Relaxed structures from a DFT study of one Ne atom on free-standing monolayer h-BN with a single B vacancy

They can include metastable forms, forms that only their symmetry keeps from distorting, and reference structures, such as a clean host or a free molecule. Many lattices were held, and may come from another functional. Learned potentials proposed many of the starting structures, and made any amorphous part.

A sheet (35 B, 36 N and 1 Ne atoms, net moment 1 μB), relaxed in r2SCAN+rVV10:
72
Lattice="14.9898 0 0 -7.4949 12.9816 0 0 0 14" pbc="T T F"
N 6.14 12.177 5.467
B 9.999 0.006 5.73
B 12.501 0.017 5.678
N 4.99 10.084 5.71
B 3.748 10.818 5.707
B 6.254 10.793 5.676
N 1.255 12.266 5.744
N 3.75 12.261 5.691
B 2.501 0.042 5.811
B 5.003 0.013 5.787
B 7.501 0.007 5.764
N 7.506 1.449 5.776
N 10.004 1.448 5.765
N 12.501 1.445 5.803
N 2.523 1.469 5.84
N 5.011 1.454 5.793
B 3.769 2.183 5.826
B 6.259 2.172 5.796
B 8.755 2.169 5.789
B 11.252 2.168 5.813
N 6.259 3.613 5.821
N 8.756 3.61 5.827
B 5.011 4.337 5.84
B 7.507 4.332 5.833
N 5.005 5.776 5.842
N 7.505 5.772 5.849
B 3.755 6.497 5.841
B 6.254 6.491 5.835
N 1.252 7.942 5.833
N 3.749 7.936 5.806
N 6.249 7.93 5.811
B 4.999 8.648 5.775
B 7.498 8.646 5.822
B -4.996 8.66 5.845
B -2.496 8.664 5.844
B 0.003 8.663 5.827
B 2.501 8.66 5.795
N -4.995 10.105 5.823
N -2.497 10.107 5.815
N 0.002 10.105 5.79
N 2.499 10.101 5.751
N 7.492 10.082 5.791
B -3.748 10.829 5.811
B -1.247 10.826 5.792
B 1.251 10.824 5.759
B 8.718 10.814 5.805
N -6.151 12.218 5.798
N -3.743 12.271 5.797
N -1.245 12.269 5.776
B 1.287 2.183 5.938
B 13.739 2.159 5.921
N -1.239 3.618 5.929
N 1.267 3.634 5.928
N 3.763 3.621 5.855
N 11.252 3.609 5.869
B -2.491 4.334 5.901
B 0.01 4.341 5.928
B 2.515 4.344 5.886
B 10.004 4.331 5.857
N -2.491 5.777 5.896
N 0.006 5.782 5.902
N 2.507 5.783 5.871
N 10.003 5.773 5.871
B -3.741 6.498 5.877
B -1.244 6.501 5.887
B 1.255 6.501 5.871
B 8.753 6.492 5.859
N -3.744 7.942 5.859
N -1.246 7.943 5.857
N 8.75 7.933 5.853
N 0.029 1.586 6.1
Ne 6.95 12.329 8.532

A sheet (35 B, 36 N and 1 Ne atoms, net moment 1 μB), relaxed in r2SCAN+rVV10:
72
Lattice="14.9898 0 0 -7.4949 12.9816 0 0 0 14" pbc="T T F"
N 6.138 12.172 5.477
B 9.998 0.001 5.737
B 12.5 0.012 5.68
N 4.989 10.079 5.731
B 3.748 10.813 5.724
B 6.253 10.788 5.689
N -6.151 12.211 5.73
N 3.748 12.256 5.7
B 2.5 0.035 5.789
B 5.002 0.007 5.782
B 7.5 0.002 5.769
N 5.009 1.449 5.792
N 7.505 1.444 5.781
N 10.002 1.443 5.768
N 12.499 1.441 5.798
N 2.522 1.463 5.835
B 3.767 2.177 5.826
B 6.258 2.167 5.8
B 8.754 2.164 5.794
B 11.25 2.163 5.811
N 6.257 3.608 5.829
N 8.754 3.605 5.833
B 5.009 4.331 5.85
B 7.506 4.327 5.843
N 1.251 7.937 5.843
N 3.748 7.931 5.825
N 6.249 7.925 5.834
B 4.998 8.643 5.798
B 7.497 8.641 5.839
B -4.997 8.654 5.845
B -2.496 8.659 5.844
B 0.002 8.658 5.834
B 2.5 8.655 5.812
N -4.995 10.099 5.812
N -2.498 10.101 5.812
N 0.001 10.1 5.798
N 2.498 10.096 5.768
N 7.492 10.077 5.802
B -3.749 10.823 5.799
B -1.248 10.821 5.794
B 1.251 10.819 5.771
B 8.719 10.808 5.789
N -3.744 12.265 5.781
N -1.246 12.263 5.777
N 1.253 12.261 5.753
B 1.285 2.177 5.934
B 13.737 2.155 5.915
N -1.24 3.613 5.926
N 1.265 3.628 5.926
N 3.762 3.615 5.86
N 11.251 3.605 5.868
B -2.493 4.329 5.9
B 0.009 4.335 5.927
B 2.514 4.339 5.89
B 10.002 4.326 5.861
N -2.492 5.772 5.896
N 0.005 5.777 5.902
N 2.505 5.777 5.878
N 5.004 5.771 5.858
N 7.503 5.767 5.864
N 10.001 5.768 5.878
B -3.742 6.493 5.88
B -1.244 6.496 5.888
B 1.254 6.496 5.877
B 3.754 6.492 5.856
B 6.253 6.487 5.854
B 8.752 6.487 5.87
N -3.744 7.937 5.861
N -1.247 7.938 5.859
N 8.749 7.928 5.864
N 0.026 1.581 6.096
Ne 6.958 12.415 8.523

A sheet (35 B, 36 N and 1 Ne atoms, net moment 1 μB), relaxed in r2SCAN+rVV10:
72
Lattice="14.9898 0 0 -7.4949 12.9816 0 0 0 14" pbc="T T F"
Ne 0.135 1.004 5.461
N 6.137 12.167 7.874
B 6.249 10.778 8.038
N 3.745 12.249 8.047
B 4.993 0 8.133
B 12.497 0.008 8.054
N 5 1.441 8.135
N 7.497 1.436 8.113
N 9.997 1.436 8.111
B 6.25 2.159 8.131
B 8.748 2.156 8.127
N 6.249 3.6 8.148
N 3.741 7.923 8.129
N 6.242 7.915 8.135
B 2.494 8.648 8.125
B 4.992 8.635 8.104
N -0.006 10.093 8.127
N 2.492 10.089 8.085
N 4.983 10.072 8.055
N 7.486 10.065 8.136
B -1.255 10.814 8.133
B 1.244 10.812 8.097
B 3.742 10.806 8.053
N -6.161 12.203 8.149
N -3.753 12.259 8.149
N -1.254 12.257 8.118
N 1.247 12.254 8.085
B -0.002 12.976 8.104
B 2.498 12.976 8.078
B 2.489 0.029 8.171
N 12.496 1.437 8.176
N 2.51 1.456 8.207
B 3.757 2.169 8.177
B 11.246 2.157 8.168
N 3.753 3.608 8.199
N 8.747 3.597 8.16
N 11.245 3.598 8.221
B 2.506 4.332 8.237
B 5.001 4.323 8.169
B 7.498 4.318 8.159
B 9.996 4.318 8.197
N -2.499 5.766 8.246
N 2.498 5.771 8.207
N 4.997 5.762 8.163
N 7.496 5.758 8.17
N 9.995 5.76 8.208
B -1.252 6.49 8.235
B 1.247 6.49 8.211
B 3.747 6.485 8.166
B 6.246 6.477 8.156
B 8.745 6.478 8.188
B 11.241 6.485 8.22
N -3.751 7.929 8.201
N -1.254 7.932 8.198
N 1.244 7.931 8.166
N 8.742 7.919 8.185
B 7.491 8.629 8.155
B 9.986 8.646 8.185
B -2.504 8.653 8.186
B -0.005 8.652 8.164
N -5.002 10.091 8.168
N -2.505 10.095 8.157
B -3.756 10.817 8.157
B 8.711 10.798 8.154
B 1.275 2.173 8.33
B 13.733 2.151 8.315
N -1.247 3.608 8.306
N 1.258 3.623 8.301
B 0.002 4.331 8.297
B 12.49 4.323 8.261
N -0.002 5.771 8.253
N 0.019 1.578 8.539
